Relaxed surfaces of Cu3Pd4Al2 (I4/mmm)

Miller indices refer to the conventional cell with roughly a = 3.0 Å, c = 26.4 Å. A slab's termination, or an adsorbate's site, needn't be the most stable one. Unless it was free, the lattice is the bulk crystal's, which may come from another functional.

A (001) slab (2 Al, 3 Cu and 4 Pd atoms), relaxed in r2SCAN with the first 3 atoms held:
9
Lattice="3.0131 0 0 0 3.0131 0 0 0 26.0118" pbc="T T F"
Pd 1.507 1.507 11.577
Cu 0 0 13.158
Cu 1.507 1.507 14.367
Cu 0 0 7.173
Pd 1.507 1.507 8.648
Al 0 0 10.118
Pd 0 0 15.935
Al 1.507 1.507 17.458
Pd 0 0 18.853

A (110) slab (10 Al, 15 Cu and 20 Pd atoms), relaxed in r2SCAN:
45
Lattice="4.2611 0 0 -2.1306 13.2451 0 0 0 22.8023" pbc="T T F"
Cu 0 0 7.146
Al 0 2.998 7.083
Al 2.131 10.247 7.083
Pd 2.131 1.562 7.19
Pd 2.131 4.428 7.219
Cu 0 5.992 7.238
Cu 2.131 7.253 7.238
Pd 0 8.817 7.219
Pd 0 11.683 7.19
Cu 2.131 0 9.227
Pd 0 1.493 9.268
Al 2.131 2.974 9.257
Pd 0 4.405 9.326
Cu 2.131 6.003 9.284
Cu 0 7.242 9.284
Pd 2.131 8.84 9.326
Al 0 10.271 9.257
Pd 2.131 11.752 9.268
Cu 0 0 11.401
Pd 2.131 1.488 11.401
Al 0 2.935 11.401
Pd 2.131 4.423 11.401
Cu 0 6.029 11.401
Cu 2.131 7.216 11.401
Pd 0 8.822 11.401
Al 2.131 10.311 11.401
Pd 0 11.757 11.401
Pd 0 1.493 13.534
Al 2.131 2.974 13.545
Pd 0 4.405 13.476
Cu 2.131 6.003 13.518
Cu 0 7.242 13.518
Pd 2.131 8.84 13.476
Al 0 10.271 13.545
Pd 2.131 11.752 13.534
Cu 2.131 0 13.575
Pd 2.131 1.562 15.613
Pd 2.131 4.428 15.583
Cu 0 5.992 15.564
Cu 2.131 7.253 15.564
Pd 0 8.817 15.583
Pd 0 11.683 15.613
Cu 0 0 15.657
Al 0 2.998 15.72
Al 2.131 10.247 15.72

A (109) slab (10 Al, 15 Cu and 20 Pd atoms), relaxed in r2SCAN:
45
Lattice="3.0131 0 0 -1.5065 18.9546 0 0 0 22.8905" pbc="T T F"
Cu 1.507 3.793 7.164
Cu 0 14.254 7.238
Al 0 18.574 7.191
Pd 0 1.641 7.255
Pd 0 6.004 7.288
Al 1.507 8.102 7.272
Pd 0 10.116 7.328
Cu 1.507 12.277 7.348
Pd 1.507 16.461 7.278
Cu 1.507 1.719 9.324
Pd 0 3.86 9.309
Al 1.507 5.952 9.338
Cu 0 12.154 9.254
Al 0 16.425 9.32
Pd 1.507 18.529 9.337
Pd 0 8.04 9.403
Cu 1.507 10.24 9.418
Pd 1.507 14.31 9.367
Cu 0 9.997 11.328
Al 1.507 3.793 11.416
Pd 0 5.892 11.438
Pd 1.507 16.367 11.421
Cu 0 18.511 11.445
Pd 0 1.701 11.47
Pd 1.507 12.175 11.453
Al 0 14.274 11.475
Cu 1.507 8.07 11.563
Pd 0 3.757 13.523
Cu 0 7.828 13.472
Pd 1.507 10.027 13.487
Al 1.507 1.642 13.571
Cu 1.507 5.913 13.637
Al 0 12.115 13.552
Pd 1.507 14.208 13.582
Cu 0 16.349 13.566
Pd 1.507 18.493 13.553
Cu 0 5.791 15.543
Pd 0 1.606 15.612
Pd 1.507 7.951 15.562
Al 0 9.966 15.619
Pd 1.507 12.064 15.603
Pd 1.507 16.426 15.636
Cu 1.507 3.813 15.652
Cu 0 14.275 15.726
Al 0 18.448 15.699

A (107) slab (10 Al, 15 Cu and 20 Pd atoms), relaxed in r2SCAN:
45
Lattice="3.0131 0 0 -1.5065 16.9306 0 0 0 25.6398" pbc="T T F"
Cu 0 4.663 7.379
Pd 1.507 2.538 7.532
Al 0 0.528 7.629
Pd 0 15.369 7.821
Cu 1.507 13.162 7.954
Pd 0 11.041 8.412
Al 1.507 9.034 8.582
Pd 0 6.953 8.782
Cu 1.507 4.806 9.231
Cu 0 2.877 9.606
Pd 1.507 0.67 9.75
Al 1.507 15.5 9.855
Pd 0 13.408 10.083
Cu 1.507 11.282 10.484
Pd 0 9.136 10.714
Al 1.507 7.021 10.881
Pd 0 4.97 11.382
Cu 1.507 2.812 11.548
Cu 0 0.921 11.878
Pd 0 15.67 11.931
Al 1.507 13.579 12.174
Pd 0 11.535 12.614
Cu 1.507 9.423 12.82
Pd 0 7.312 13.026
Al 1.507 5.268 13.466
Pd 0 3.177 13.709
Cu 1.507 0.996 13.761
Cu 1.507 16.035 14.092
Pd 0 13.877 14.258
Al 1.507 11.826 14.759
Pd 0 9.711 14.926
Cu 1.507 7.565 15.156
Pd 0 5.439 15.557
Al 1.507 3.347 15.784
Pd 0 1.246 15.89
Cu 0 15.97 16.033
Cu 1.507 14.041 16.409
Pd 0 11.894 16.858
Al 1.507 9.813 17.058
Pd 0 7.806 17.228
Cu 1.507 5.685 17.686
Pd 0 3.478 17.819
Al 1.507 1.389 18.011
Pd 1.507 16.309 18.108
Cu 0 14.184 18.26

A (112) slab (20 Al, 30 Cu and 40 Pd atoms), relaxed in r2SCAN:
90
Lattice="4.2611 0 0 0 26.8308 0 0 0 24.7976" pbc="T T F"
Cu 0 0.033 7.301
Pd 2.131 1.606 7.473
Pd 2.131 15.044 7.515
Al 0 3.006 7.596
Al 0 16.445 7.635
Pd 2.131 4.409 7.919
Pd 2.131 17.849 7.928
Cu 0 5.932 8.203
Cu 0 19.355 8.229
Cu 2.131 7.176 8.392
Cu 2.131 20.599 8.393
Pd 0 8.698 8.651
Al 2.131 10.134 8.725
Pd 0 22.102 8.666
Al 2.131 23.536 8.723
Pd 0 11.522 9.038
Pd 0 24.93 9.004
Cu 2.131 26.387 8.992
Cu 2.131 12.983 9.12
Pd 0 14.501 9.421
Pd 0 1.134 9.516
Al 2.131 2.636 9.709
Al 2.131 16.022 9.699
Pd 0 4.026 10.009
Pd 0 17.44 10.03
Cu 2.131 5.604 10.207
Cu 2.131 19.022 10.204
Cu 0 6.814 10.429
Cu 0 20.234 10.462
Pd 2.131 8.397 10.712
Pd 2.131 21.815 10.73
Al 0 9.838 10.898
Al 0 23.253 10.906
Pd 2.131 11.279 11.133
Pd 2.131 24.704 11.102
Cu 0 12.725 11.33
Cu 0 26.121 11.338
Pd 2.131 0.78 11.51
Pd 2.131 14.197 11.523
Al 0 2.221 11.808
Al 0 15.592 11.777
Pd 2.131 3.689 12.048
Pd 2.131 17.08 12.023
Cu 0 5.275 12.318
Cu 0 18.692 12.334
Cu 2.131 6.449 12.48
Cu 2.131 19.862 12.464
Pd 0 8.035 12.749
Pd 0 21.474 12.775
Al 2.131 9.503 12.989
Al 2.131 22.962 13.02
Pd 0 10.944 13.287
Pd 0 24.357 13.275
Cu 2.131 12.434 13.46
Cu 2.131 25.83 13.467
Pd 0 0.445 13.664
Pd 0 13.85 13.696
Al 2.131 1.886 13.9
Al 2.131 15.301 13.891
Pd 0 3.327 14.086
Pd 0 16.739 14.067
Cu 2.131 18.32 14.335
Cu 2.131 4.909 14.369
Cu 0 6.119 14.591
Cu 0 19.532 14.594
Pd 2.131 7.697 14.789
Pd 2.131 21.114 14.768
Al 0 9.088 15.089
Al 0 22.532 15.098
Pd 2.131 10.59 15.281
Pd 2.131 24.053 15.377
Cu 0 25.571 15.678
Pd 2.131 0.201 15.76
Cu 0 12.167 15.805
Pd 2.131 13.624 15.794
Al 0 1.59 16.073
Pd 2.131 3.026 16.147
Al 0 15.018 16.075
Pd 2.131 16.452 16.131
Cu 0 4.548 16.406
Cu 0 17.956 16.405
Cu 2.131 5.791 16.594
Cu 2.131 19.199 16.569
Pd 0 7.314 16.879
Pd 0 20.705 16.87
Al 2.131 8.718 17.202
Al 2.131 22.109 17.163
Pd 0 10.118 17.325
Pd 0 23.51 17.282
Cu 2.131 11.69 17.497

A (105) slab (16 Al, 24 Cu and 32 Pd atoms), relaxed in r2SCAN:
72
Lattice="3.0131 0 0 0 30.4746 0 0 0 24.7566" pbc="T T F"
Cu 0 30.228 7.124
Pd 1.507 28.236 7.693
Cu 0 6.817 7.768
Pd 0 13.123 7.836
Cu 1.507 21.904 7.762
Pd 1.507 4.721 8.148
Pd 0 19.819 8.172
Al 0 26.31 8.191
Al 1.507 11.242 8.371
Al 0 2.746 8.509
Al 1.507 17.847 8.566
Pd 1.507 24.342 8.804
Pd 1.507 0.728 8.931
Pd 0 9.239 8.901
Pd 0 15.825 9.006
Cu 1.507 7.163 9.595
Cu 0 22.302 9.586
Cu 0 29.065 9.602
Cu 1.507 13.802 9.787
Cu 0 5.295 10.166
Cu 1.507 20.446 10.177
Pd 1.507 26.918 10.239
Pd 0 11.706 10.444
Pd 1.507 3.124 10.596
Pd 0 18.285 10.635
Al 0 24.867 10.827
Al 0 1.071 11.027
Al 1.507 9.658 10.967
Al 1.507 16.212 11.068
Pd 0 7.681 11.681
Pd 1.507 22.92 11.65
Pd 1.507 29.566 11.693
Pd 0 14.264 11.888
Cu 1.507 5.544 12.067
Cu 0 20.781 12.061
Cu 0 27.524 12.261
Cu 1.507 12.23 12.496
Cu 0 3.735 12.69
Cu 1.507 18.972 12.696
Pd 1.507 25.489 12.868
Pd 1.507 1.598 13.076
Pd 0 10.188 13.064
Pd 0 16.834 13.107
Al 1.507 8.208 13.73
Al 0 23.541 13.689
Al 0 30.096 13.79
Al 1.507 14.887 13.929
Pd 1.507 21.469 14.122
Pd 0 6.155 14.16
Pd 1.507 28.047 14.313
Pd 0 12.836 14.518
Cu 1.507 3.985 14.59
Cu 0 19.307 14.58
Cu 0 25.952 14.969
Cu 0 2.116 15.162
Cu 1.507 10.689 15.154
Cu 1.507 17.452 15.171
Pd 0 8.551 15.826
Pd 1.507 23.929 15.75
Pd 1.507 0.04 15.856
Pd 0 15.412 15.953
Al 1.507 6.534 16.247
Al 0 21.907 16.19
Al 0 28.512 16.385
Pd 0 4.558 16.609
Al 1.507 13.444 16.566
Pd 1.507 19.935 16.584
Pd 1.507 26.63 16.921
Cu 1.507 2.462 16.989
Cu 0 17.85 16.994
Pd 0 11.518 17.063
Cu 1.507 9.525 17.633

A (114) slab (12 Al, 18 Cu and 24 Pd atoms), relaxed in r2SCAN:
54
Lattice="4.2611 0 0 2.1306 13.9137 0 0 0 27.5504" pbc="T T F"
Pd 2.131 0.293 7.356
Al 4.261 1.686 7.65
Pd 2.131 3.003 8.189
Cu 4.261 4.44 8.648
Cu 4.261 11.914 8.748
Cu 2.131 5.627 9.025
Pd 2.131 13.417 9.145
Pd 4.261 7.073 9.507
Al 2.131 0.911 9.653
Al 2.131 8.472 9.77
Pd 4.261 2.28 10.163
Pd 4.261 9.805 10.257
Cu 2.131 11.221 10.46
Cu 2.131 3.801 10.621
Cu 4.261 4.958 10.998
Pd 4.261 12.699 11.161
Pd 2.131 6.462 11.505
Al 4.261 0.181 11.609
Al 4.261 7.856 11.903
Pd 2.131 1.581 12.096
Pd 2.131 9.243 12.309
Cu 4.261 3.13 12.605
Cu 4.261 10.622 12.743
Cu 2.131 4.288 12.983
Pd 2.131 12.041 13.126
Pd 4.261 5.817 13.484
Al 4.261 13.422 13.626
Al 2.131 7.228 13.924
Pd 4.261 0.919 14.067
Pd 4.261 8.609 14.425
Cu 2.131 2.449 14.567
Cu 2.131 10.028 14.807
Cu 4.261 3.607 14.946
Pd 4.261 11.407 15.241
Pd 2.131 5.155 15.454
Al 2.131 12.794 15.647
Al 4.261 6.555 15.942
Pd 2.131 0.275 16.046
Pd 2.131 7.951 16.389
Cu 4.261 1.778 16.553
Cu 2.131 2.935 16.929
Cu 4.261 9.429 17.09
Pd 2.131 10.845 17.293
Pd 4.261 4.456 17.387
Al 4.261 12.178 17.78
Al 2.131 5.825 17.897
Pd 2.131 13.577 18.044
Pd 4.261 7.233 18.406
Cu 2.131 1.109 18.526
Cu 2.131 8.736 18.803
Cu 4.261 2.296 18.902
Pd 2.131 3.733 19.361
Al 4.261 5.051 19.9
Pd 2.131 6.444 20.195

A (116) slab (24 Al, 36 Cu and 48 Pd atoms), relaxed in r2SCAN:
108
Lattice="4.2611 0 0 0 29.4134 0 0 0 25.8116" pbc="T T F"
Cu 0 27.552 7.316
Pd 0 7.972 7.367
Pd 0 22.658 7.353
Al 2.131 9.287 7.807
Al 2.131 23.974 7.777
Pd 2.131 28.989 7.932
Cu 2.131 4.469 8.043
Pd 2.131 14.283 7.984
Cu 2.131 19.161 8.044
Al 0 0.915 8.436
Cu 0 5.62 8.424
Cu 0 20.311 8.417
Pd 0 25.243 8.433
Pd 0 10.544 8.465
Al 0 15.621 8.474
Cu 2.131 26.61 8.824
Cu 2.131 11.878 8.975
Pd 2.131 2.121 9.126
Pd 2.131 6.965 9.087
Pd 2.131 21.652 9.06
Pd 2.131 16.833 9.153
Cu 0 3.524 9.584
Cu 0 18.225 9.59
Al 0 8.331 9.743
Pd 0 13.252 9.654
Al 0 23.01 9.732
Pd 0 27.983 9.758
Pd 2.131 24.35 10.33
Cu 2.131 4.612 10.365
Pd 2.131 9.641 10.381
Al 2.131 14.589 10.374
Cu 2.131 19.318 10.373
Al 2.131 29.334 10.38
Pd 0 6.085 11.036
Cu 0 11.016 10.975
Pd 0 20.78 11.043
Cu 0 25.688 10.972
Pd 0 1.213 11.052
Pd 0 15.909 11.061
Al 2.131 7.403 11.644
Pd 2.131 12.342 11.621
Al 2.131 22.103 11.607
Pd 2.131 27.053 11.568
Cu 2.131 2.604 11.706
Cu 2.131 17.311 11.713
Cu 0 3.711 12.135
Cu 0 18.415 12.134
Al 0 13.647 12.22
Pd 0 8.737 12.278
Pd 0 23.427 12.261
Al 0 28.369 12.26
Pd 2.131 0.274 12.918
Pd 2.131 5.173 12.894
Cu 2.131 10.075 12.933
Pd 2.131 14.971 12.901
Pd 2.131 19.89 12.911
Cu 2.131 24.786 12.879
Pd 0 26.123 13.534
Al 0 6.492 13.552
Pd 0 11.434 13.551
Al 0 21.213 13.591
Cu 0 1.736 13.677
Cu 0 16.446 13.677
Cu 2.131 2.843 14.105
Cu 2.131 17.55 14.099
Pd 2.131 7.808 14.243
Al 2.131 12.758 14.204
Pd 2.131 22.518 14.19
Al 2.131 27.458 14.168
Pd 0 4.234 14.759
Cu 0 9.172 14.839
Pd 0 14.08 14.768
Pd 0 18.952 14.751
Cu 0 23.845 14.837
Pd 0 28.775 14.776
Cu 2.131 0.835 15.447
Al 2.131 5.526 15.431
Cu 2.131 15.542 15.439
Al 2.131 20.271 15.438
Pd 2.131 25.22 15.43
Pd 2.131 10.51 15.482
Pd 0 6.878 16.054
Al 0 11.851 16.079
Al 0 26.529 16.069
Cu 0 1.923 16.227
Cu 0 16.635 16.221
Pd 0 21.609 16.157
Pd 2.131 3.326 16.686
Pd 2.131 18.027 16.658
Pd 2.131 27.896 16.725
Pd 2.131 13.209 16.752
Cu 2.131 22.982 16.837
Cu 2.131 8.251 16.988
Al 0 19.239 17.337
Pd 0 24.317 17.347
Al 0 4.532 17.376
Pd 0 9.617 17.379
Cu 0 14.549 17.395
Cu 0 29.24 17.388
Cu 2.131 0.978 17.768
Cu 2.131 15.699 17.768
Pd 2.131 20.577 17.827
Pd 2.131 5.871 17.88
Al 2.131 10.886 18.035
Al 2.131 25.573 18.004
Pd 0 26.888 18.445
Cu 0 7.309 18.496
Pd 0 12.202 18.458

A (118) slab (12 Al, 18 Cu and 24 Pd atoms), relaxed in r2SCAN:
54
Lattice="4.2611 0 0 2.1306 15.75 0 0 0 25.1844" pbc="T T F"
Pd 4.261 12.455 7.364
Pd 4.261 5.094 7.756
Cu 2.131 1.563 7.99
Al 2.131 13.759 7.985
Cu 4.261 9.913 8.152
Al 2.131 6.354 8.31
Cu 4.261 2.649 8.509
Pd 4.261 14.862 8.799
Pd 2.131 11.274 8.897
Pd 4.261 7.528 9.1
Pd 2.131 3.906 9.324
Cu 4.261 0.438 9.401
Cu 2.131 8.831 9.642
Al 4.261 12.477 9.756
Al 4.261 5.173 10.174
Cu 2.131 1.421 10.316
Pd 2.131 13.714 10.588
Pd 4.261 10.059 10.697
Pd 2.131 6.416 10.91
Pd 4.261 2.801 11.168
Cu 4.261 15.01 11.396
Al 2.131 11.312 11.452
Cu 4.261 7.647 11.684
Cu 4.261 0.307 11.942
Al 2.131 4.049 11.9
Pd 4.261 12.531 12.289
Pd 2.131 8.942 12.412
Pd 4.261 5.265 12.772
Pd 2.131 1.676 12.896
Cu 2.131 13.9 13.243
Al 4.261 10.158 13.284
Cu 2.131 6.561 13.5
Al 4.261 2.896 13.732
Cu 4.261 14.948 13.789
Pd 2.131 11.407 14.016
Pd 4.261 7.791 14.274
Pd 2.131 4.149 14.487
Pd 4.261 0.493 14.597
Cu 4.261 12.786 14.868
Al 2.131 9.034 15.01
Al 2.131 1.73 15.429
Cu 4.261 5.377 15.542
Cu 2.131 13.77 15.783
Pd 4.261 10.302 15.861
Pd 2.131 6.68 16.085
Pd 4.261 2.933 16.287
Pd 4.261 15.095 16.386
Cu 2.131 11.558 16.675
Al 4.261 7.853 16.875
Cu 2.131 4.295 17.032
Al 4.261 0.448 17.2
Cu 4.261 12.644 17.194
Pd 2.131 9.113 17.429
Pd 2.131 1.752 17.82

A (219) slab (18 Al, 27 Cu and 36 Pd atoms), relaxed in r2SCAN:
81
Lattice="6.7374 0 0 -2.0212 14.5671 0 0 0 24.1913" pbc="T T F"
Cu 1.254 3.932 7.237
Al 4.07 0.512 7.342
Pd 5.954 2.225 7.311
Pd 3.319 5.661 7.28
Al 5.368 7.114 7.291
Cu 2.583 10.457 7.337
Pd 0.548 8.785 7.353
Cu 4.671 11.879 7.418
Pd -0.016 13.649 7.374
Cu 5.395 4.542 8.25
Al 1.32 1.271 8.292
Pd 3.328 2.813 8.33
Al 2.652 7.813 8.293
Cu 0.076 11.099 8.327
Pd 0.667 6.149 8.381
Pd 4.683 9.376 8.399
Cu 2.079 12.539 8.434
Pd 4.088 14.175 8.443
Al 5.354 1.775 9.644
Pd 0.619 3.411 9.637
Cu 2.657 5.009 9.61
Pd 3.319 0.178 9.719
Pd 4.66 6.697 9.661
Al -0.031 8.286 9.678
Pd 1.989 9.921 9.739
Cu 4.001 11.621 9.668
Cu -0.69 12.969 9.72
Pd 0.675 0.763 10.841
Al 2.679 2.382 10.817
Pd 4.707 3.976 10.829
Pd 2.027 7.255 10.844
Cu 1.36 12.214 10.839
Cu -0.01 5.627 10.854
Al 4.042 8.879 10.871
Pd -0.666 10.467 10.903
Cu 3.378 13.604 10.926
Cu -1.332 12.763 12.022
Pd 4.704 1.313 12.064
Al -0.008 2.93 12.058
Pd 2.023 4.53 12.078
Cu 4.042 6.17 12.096
Pd -0.675 7.81 12.113
Al 1.355 9.41 12.134
Pd 3.381 11.027 12.128
Cu 0.658 14.144 12.169
Pd 2.013 1.873 13.288
Al 4.043 3.461 13.32
Pd -0.679 5.085 13.347
Cu 1.358 6.713 13.337
Cu 2.686 13.303 13.265
Cu -0.013 0.126 13.352
Pd 3.377 8.364 13.362
Al -1.331 9.958 13.374
Pd 0.673 11.577 13.351
Cu 4.084 0.719 14.524
Pd 6.096 2.419 14.452
Al 1.378 4.054 14.513
Pd 3.425 5.643 14.531
Al 2.731 10.565 14.547
Pd 4.766 12.161 14.472
Cu 0.016 13.938 14.471
Cu 5.428 7.33 14.581
Pd 0.728 8.928 14.555
Pd 1.976 12.732 15.748
Pd 3.402 2.964 15.792
Pd 0.68 6.191 15.811
Cu 3.985 14.368 15.758
Cu 1.272 1.241 15.864
Al 5.433 4.527 15.899
Cu 2.69 7.798 15.942
Pd 4.757 9.527 15.861
Al 0.027 11.069 15.899
Cu 3.414 0.461 16.773
Pd 0.8 3.555 16.839
Al 4.015 11.828 16.85
Pd -0.658 13.258 16.817
Cu 5.502 1.883 16.855
Al 2.717 5.226 16.9
Pd 4.766 6.679 16.912
Pd 2.131 10.115 16.88
Cu 0.094 8.407 16.954
